Relaxed surfaces of ZrSi (Cmcm)

Miller indices refer to the conventional cell with roughly a = 3.8 Å, b = 9.9 Å, c = 3.7 Å. A slab's termination, or an adsorbate's site, needn't be the most stable one. Unless it was free, the lattice is the bulk crystal's, which may come from another functional.

A (111) slab with H added as an adsorbate (1 H, 16 Si and 16 Zr atoms), relaxed in RPBE with the first 16 atoms held:
33
Lattice="-4.0056 5.1927 0 -6.6999 -5.1927 0 0 0 23.6604" pbc="T T F"
Si -6.602 -4.571 6.17
Si -5.255 0.622 6.17
Zr -5.369 -2.066 6.543
Zr -4.022 3.127 6.543
Si -8.091 -2.752 6.89
Si -6.743 2.441 6.89
Zr -8.02 0.005 7.034
Zr -2.667 0.005 7.034
Si -6.679 -1.773 8.863
Si -5.332 3.42 8.863
Zr -6.703 -4.518 8.997
Zr -5.355 0.675 8.997
Zr -4.055 -2.429 9.526
Zr -2.708 2.764 9.526
Si -8.125 0.009 9.743
Si -2.772 0.009 9.743
Si -6.626 1.008 11.418
Si -1.271 1.001 11.427
Zr -6.683 -1.753 11.623
Zr -5.348 3.447 11.637
Zr -9.391 0.338 12.174
Zr -4.051 0.337 12.157
Si -4.075 -2.408 12.306
Si -2.728 2.783 12.276
Si -8.017 -1.417 14.141
Zr -6.737 1.007 14.132
Zr -1.351 1.027 14.172
Si -2.66 -1.425 14.26
Zr -5.398 -2.14 14.628
Zr -4.012 3.088 14.608
Si -9.437 0.328 15.03
Si -4.144 0.389 14.985
H -6.758 -3.323 15.509

A (111) slab with H added as an adsorbate (1 H, 16 Si and 16 Zr atoms), relaxed in RPBE with the first 16 atoms held:
33
Lattice="-4.0056 5.1927 0 -6.6999 -5.1927 0 0 0 23.6604" pbc="T T F"
Si -6.602 -4.571 6.17
Si -5.255 0.622 6.17
Zr -5.369 -2.066 6.543
Zr -4.022 3.127 6.543
Si -8.091 -2.752 6.89
Si -6.743 2.441 6.89
Zr -8.02 0.005 7.034
Zr -2.667 0.005 7.034
Si -6.679 -1.773 8.863
Si -5.332 3.42 8.863
Zr -6.703 -4.518 8.997
Zr -5.355 0.675 8.997
Zr -4.055 -2.429 9.526
Zr -2.708 2.764 9.526
Si -8.125 0.009 9.743
Si -2.772 0.009 9.743
Si -6.621 1.009 11.419
Si -1.271 1.008 11.421
Zr -6.691 -1.75 11.629
Zr -5.343 3.451 11.642
Zr -9.389 0.334 12.154
Zr -4.038 0.337 12.167
Si -4.077 -2.402 12.291
Si -2.729 2.788 12.292
Zr -6.762 1.027 14.135
Zr -1.387 1.02 14.137
Si -8.007 -1.418 14.244
Si -2.654 -1.435 14.27
Zr -5.39 -2.163 14.608
Zr -4.024 3.043 14.609
Si -4.283 0.319 14.943
Si -9.523 0.367 14.987
H -3.016 1.397 15.505

A (111) slab with H added as an adsorbate (1 H, 16 Si and 16 Zr atoms), relaxed in RPBE with the first 16 atoms held:
33
Lattice="-4.0056 5.1927 0 -6.6999 -5.1927 0 0 0 23.6604" pbc="T T F"
Si -6.602 -4.571 6.17
Si -5.255 0.622 6.17
Zr -5.369 -2.066 6.543
Zr -4.022 3.127 6.543
Si -8.091 -2.752 6.89
Si -6.743 2.441 6.89
Zr -8.02 0.005 7.034
Zr -2.667 0.005 7.034
Si -6.679 -1.773 8.863
Si -5.332 3.42 8.863
Zr -6.703 -4.518 8.997
Zr -5.355 0.675 8.997
Zr -4.055 -2.429 9.526
Zr -2.708 2.764 9.526
Si -8.125 0.009 9.743
Si -2.772 0.009 9.743
Si -6.623 1.008 11.427
Si -1.273 1.007 11.413
Zr -6.692 -1.743 11.638
Zr -5.341 3.45 11.633
Zr -9.398 0.334 12.166
Zr -4.041 0.333 12.162
Si -4.076 -2.409 12.285
Si -2.73 2.781 12.289
Zr -1.348 1.012 14.119
Si -8.059 -1.439 14.222
Zr -6.724 0.995 14.157
Si -2.679 -1.437 14.259
Zr -5.392 -2.115 14.596
Zr -4.047 3.1 14.606
Si -9.488 0.391 15.011
Si -4.072 0.455 14.957
H -5.662 -0.288 15.477

A (111) slab with OH added as an adsorbate (1 H, 1 O, 16 Si and 16 Zr atoms), relaxed in RPBE with the first 16 atoms held:
34
Lattice="-4.0056 5.1927 0 -6.6999 -5.1927 0 0 0 23.6604" pbc="T T F"
Si -6.602 -4.571 6.17
Si -5.255 0.622 6.17
Zr -5.369 -2.066 6.543
Zr -4.022 3.127 6.543
Si -8.091 -2.752 6.89
Si -6.743 2.441 6.89
Zr -8.02 0.005 7.034
Zr -2.667 0.005 7.034
Si -6.679 -1.773 8.863
Si -5.332 3.42 8.863
Zr -6.703 -4.518 8.997
Zr -5.355 0.675 8.997
Zr -4.055 -2.429 9.526
Zr -2.708 2.764 9.526
Si -8.125 0.009 9.743
Si -2.772 0.009 9.743
Si -6.62 1.003 11.415
Si -1.28 1.013 11.415
Zr -6.693 -1.752 11.64
Zr -5.336 3.443 11.617
Zr -9.405 0.334 12.15
Zr -4.045 0.332 12.153
Si -4.065 -2.417 12.287
Si -2.733 2.774 12.364
Zr -6.72 0.984 14.113
Zr -1.353 0.999 14.116
Si -2.647 -1.443 14.196
Si -8.006 -1.445 14.274
Zr -5.366 -2.105 14.615
Si -4.089 0.339 14.948
Si -9.427 0.429 14.95
Zr -4.049 3.108 15.002
O -4.251 3.188 16.94
H -4.34 3.641 17.786

A (111) slab with OH added as an adsorbate (1 H, 1 O, 16 Si and 16 Zr atoms), relaxed in RPBE with the first 16 atoms held:
34
Lattice="-4.0056 5.1927 0 -6.6999 -5.1927 0 0 0 23.6604" pbc="T T F"
Si -6.602 -4.571 6.17
Si -5.255 0.622 6.17
Zr -5.369 -2.066 6.543
Zr -4.022 3.127 6.543
Si -8.091 -2.752 6.89
Si -6.743 2.441 6.89
Zr -8.02 0.005 7.034
Zr -2.667 0.005 7.034
Si -6.679 -1.773 8.863
Si -5.332 3.42 8.863
Zr -6.703 -4.518 8.997
Zr -5.355 0.675 8.997
Zr -4.055 -2.429 9.526
Zr -2.708 2.764 9.526
Si -8.125 0.009 9.743
Si -2.772 0.009 9.743
Si -1.277 1.011 11.389
Si -6.627 1.009 11.464
Zr -6.685 -1.733 11.642
Zr -5.35 3.45 11.632
Zr -9.414 0.346 12.147
Zr -4.039 0.318 12.165
Si -2.756 2.777 12.247
Si -4.084 -2.423 12.339
Si -8.149 -1.455 14.046
Zr -1.328 0.993 14.074
Si -2.651 -1.471 14.256
Zr -6.681 0.934 14.299
Zr -4.037 3.097 14.602
Zr -5.426 -2.041 14.733
Si -3.906 0.458 14.934
Si -9.487 0.41 14.993
O -6.354 -0.553 16.056
H -7.219 -0.812 16.428

A (111) slab (16 Si and 16 Zr atoms), relaxed in RPBE with the first 16 atoms held:
32
Lattice="-4.0056 5.1927 0 -6.6999 -5.1927 0 0 0 23.6604" pbc="T T F"
Si -6.602 -4.571 6.17
Si -5.255 0.622 6.17
Zr -5.369 -2.066 6.543
Zr -4.022 3.127 6.543
Si -8.091 -2.752 6.89
Si -6.743 2.441 6.89
Zr -8.02 0.005 7.034
Zr -2.667 0.005 7.034
Si -6.679 -1.773 8.863
Si -5.332 3.42 8.863
Zr -6.703 -4.518 8.997
Zr -5.355 0.675 8.997
Zr -4.055 -2.429 9.526
Zr -2.708 2.764 9.526
Si -8.125 0.009 9.743
Si -2.772 0.009 9.743
Si -6.619 1.003 11.416
Si -1.266 1.004 11.416
Zr -6.684 -1.752 11.636
Zr -5.337 3.443 11.634
Zr -9.392 0.337 12.164
Zr -4.039 0.336 12.165
Si -4.06 -2.409 12.3
Si -2.714 2.783 12.299
Zr -6.726 1.001 14.124
Zr -1.372 1.001 14.124
Si -8.002 -1.435 14.274
Si -2.649 -1.433 14.27
Zr -5.372 -2.121 14.619
Zr -4.025 3.071 14.619
Si -9.488 0.383 14.991
Si -4.136 0.384 14.992
